Relaxed structures: Fm-3m YN(100) on I4/mcm Ba3SiO5(001)

4 cells of YN(100) on 1 of Ba3SiO5(001), with [01-1] along [100]; the film is strained by +4.9% and +4.9% in the plane and −2.0% along its normal. The learned potential PET-MAD placed the film on the substrate, for up to three pairs of terminations. DFT then relaxed up to 6 Å on each side of the interface, with the rest of the substrate held and the rest of the film rigid, and the same atoms of each slab alone.

The interface (24 Ba, 40 N, 40 O, 8 Si and 40 Y atoms), relaxed in r2SCAN+rVV10:
152
Lattice="7.2517 0 0 0 7.2517 0 0 0 60.48" pbc="T T F"
Ba 6.087 1.927 7.034
Ba 1.157 5.317 7.03
O 7.238 7.24 6.97
O 0.989 2.771 8.646
O 6.267 4.454 8.63
O 4.512 1.065 8.738
O 2.743 6.19 8.724
Si 0.001 3.621 9.631
Si 3.626 7.249 9.609
Ba 3.626 3.628 9.703
Ba 0.002 0.002 9.754
O 2.65 0.859 10.641
O 6.375 2.658 10.642
O 0.876 4.599 10.629
O 4.601 6.378 10.635
O 0 0 12.443
Ba 4.944 1.318 12.443
Ba 1.318 2.308 12.443
O 3.626 3.626 12.443
Ba 5.934 4.944 12.443
Ba 2.308 5.934 12.443
O 2.697 0.929 14.27
O 6.323 2.697 14.27
O 0.929 4.555 14.27
O 4.555 6.323 14.27
Ba 0 0 15.254
Si 3.626 0 15.254
Si 0 3.626 15.254
Ba 3.626 3.626 15.254
O 4.555 0.929 16.237
O 0.929 2.697 16.237
O 6.323 4.555 16.237
O 2.697 6.323 16.237
O 0 0 18.064
Ba 2.308 1.318 18.064
Ba 5.934 2.308 18.064
O 3.626 3.626 18.064
Ba 1.318 4.944 18.064
Ba 4.944 5.934 18.064
O 4.555 0.929 19.89
O 0.929 2.697 19.89
O 6.323 4.555 19.89
O 2.697 6.323 19.89
Ba 0 0 20.874
Si 3.626 0 20.874
Si 0 3.626 20.874
Ba 3.626 3.626 20.874
O 2.697 0.929 21.858
O 6.323 2.697 21.858
O 0.929 4.555 21.858
O 4.555 6.323 21.858
Ba 4.938 1.311 23.694
Ba 1.302 2.325 23.707
O 3.627 3.625 23.702
Ba 5.947 4.931 23.706
Ba 2.315 5.941 23.695
O 7.249 0.001 23.793
O 2.779 0.99 25.477
O 6.277 2.77 25.479
O 0.973 4.502 25.486
O 4.461 6.246 25.51
Ba 3.638 3.615 26.365
Ba 0.003 7.25 26.434
Si 3.619 0.008 26.501
Si 0.002 3.63 26.511
O 0.915 2.583 27.368
O 6.345 4.663 27.389
O 4.627 0.853 27.47
O 2.609 6.452 27.5
Ba 2.4 1.633 29.089
Ba 4.834 5.641 29.079
O 3.612 3.644 29.732
Y 3.661 3.595 31.875
N 1.734 1.792 32.042
N 5.4 5.464 32.044
N 5.326 1.695 32.135
Y 0.048 3.722 32.069
N 1.656 5.497 32.141
Y 3.61 0.011 32.194
Y 7.216 0.036 32.152
N 3.586 0.002 34.408
N 7.213 0.036 34.416
Y 1.802 1.869 34.405
Y 5.409 1.863 34.408
N 3.601 3.644 34.44
N 7.228 3.649 34.361
Y 1.808 5.43 34.416
Y 5.397 5.418 34.41
Y 3.596 0.018 36.804
Y 7.222 0.018 36.804
N 1.784 1.831 36.804
N 5.409 1.831 36.804
Y 3.596 3.644 36.804
Y 7.222 3.644 36.804
N 1.784 5.457 36.804
N 5.409 5.457 36.804
N 3.596 0.018 39.198
N 7.222 0.018 39.198
Y 1.784 1.831 39.198
Y 5.409 1.831 39.198
N 3.596 3.644 39.198
N 7.222 3.644 39.198
Y 1.784 5.457 39.198
Y 5.409 5.457 39.198
Y 3.596 0.018 41.592
Y 7.222 0.018 41.592
N 1.784 1.831 41.592
N 5.409 1.831 41.592
Y 3.596 3.644 41.592
Y 7.222 3.644 41.592
N 1.784 5.457 41.592
N 5.409 5.457 41.592
N 3.596 0.018 43.986
N 7.222 0.018 43.986
Y 1.784 1.831 43.986
Y 5.409 1.831 43.986
N 3.596 3.644 43.986
N 7.222 3.644 43.986
Y 1.784 5.457 43.986
Y 5.409 5.457 43.986
Y 3.596 0.018 46.38
Y 7.222 0.018 46.38
N 1.784 1.831 46.38
N 5.409 1.831 46.38
Y 3.596 3.644 46.38
Y 7.222 3.644 46.38
N 1.784 5.457 46.38
N 5.409 5.457 46.38
N 3.596 0.018 48.774
N 7.222 0.018 48.774
Y 1.784 1.831 48.774
Y 5.409 1.831 48.774
N 3.596 3.644 48.774
N 7.222 3.644 48.774
Y 1.784 5.457 48.774
Y 5.409 5.457 48.774
Y 3.603 0.021 51.179
Y 7.229 0.021 51.179
N 1.773 1.828 51.195
N 5.399 1.828 51.195
Y 3.603 3.647 51.179
Y 7.229 3.647 51.179
N 1.773 5.454 51.195
N 5.399 5.454 51.195
N 3.587 0.013 53.47
N 7.213 0.013 53.47
Y 1.784 1.829 53.491
Y 5.41 1.829 53.491
N 3.587 3.639 53.47
N 7.213 3.639 53.47
Y 1.784 5.455 53.491
Y 5.41 5.455 53.491

The strained slab of Fm-3m YN(100) alone (40 N and 40 Y atoms), relaxed in r2SCAN+rVV10:
80
Lattice="7.2517 0 0 0 7.2517 0 0 0 34.56" pbc="T T F"
Y 0.004 0.023 6.587
Y 3.629 0.019 6.587
N 1.703 1.843 6.616
N 5.329 1.842 6.616
Y 0.004 3.649 6.587
Y 3.631 3.645 6.588
N 1.703 5.471 6.616
N 5.329 5.468 6.616
N 3.591 0.025 8.883
N 7.216 0.025 8.883
Y 1.79 1.836 8.902
Y 5.415 1.836 8.902
N 3.591 3.65 8.883
N 7.217 3.652 8.883
Y 1.789 5.462 8.902
Y 5.416 5.463 8.902
Y 3.594 0.025 11.297
Y 7.22 0.025 11.297
N 1.781 1.838 11.297
N 5.407 1.838 11.297
Y 3.594 3.651 11.297
Y 7.22 3.651 11.297
N 1.781 5.464 11.297
N 5.407 5.464 11.297
N 3.594 0.025 13.691
N 7.22 0.025 13.691
Y 1.781 1.838 13.691
Y 5.407 1.838 13.691
N 3.594 3.651 13.691
N 7.22 3.651 13.691
Y 1.781 5.464 13.691
Y 5.407 5.464 13.691
Y 3.594 0.025 16.085
Y 7.22 0.025 16.085
N 1.781 1.838 16.085
N 5.407 1.838 16.085
Y 3.594 3.651 16.085
Y 7.22 3.651 16.085
N 1.781 5.464 16.085
N 5.407 5.464 16.085
N 3.594 0.025 18.479
N 7.22 0.025 18.479
Y 1.781 1.838 18.479
Y 5.407 1.838 18.479
N 3.594 3.651 18.479
N 7.22 3.651 18.479
Y 1.781 5.464 18.479
Y 5.407 5.464 18.479
Y 3.594 0.025 20.873
Y 7.22 0.025 20.873
N 1.781 1.838 20.873
N 5.407 1.838 20.873
Y 3.594 3.651 20.873
Y 7.22 3.651 20.873
N 1.781 5.464 20.873
N 5.407 5.464 20.873
N 3.594 0.025 23.267
N 7.22 0.025 23.267
Y 1.781 1.838 23.267
Y 5.407 1.838 23.267
N 3.594 3.651 23.267
N 7.22 3.651 23.267
Y 1.781 5.464 23.267
Y 5.407 5.464 23.267
Y 3.601 0.027 25.672
Y 7.227 0.027 25.672
N 1.771 1.835 25.688
N 5.397 1.835 25.688
Y 3.601 3.653 25.672
Y 7.227 3.653 25.672
N 1.771 5.46 25.688
N 5.397 5.46 25.688
N 3.585 0.019 27.962
N 7.211 0.019 27.962
Y 1.782 1.836 27.984
Y 5.408 1.836 27.984
N 3.585 3.645 27.962
N 7.211 3.645 27.962
Y 1.782 5.462 27.984
Y 5.408 5.462 27.984
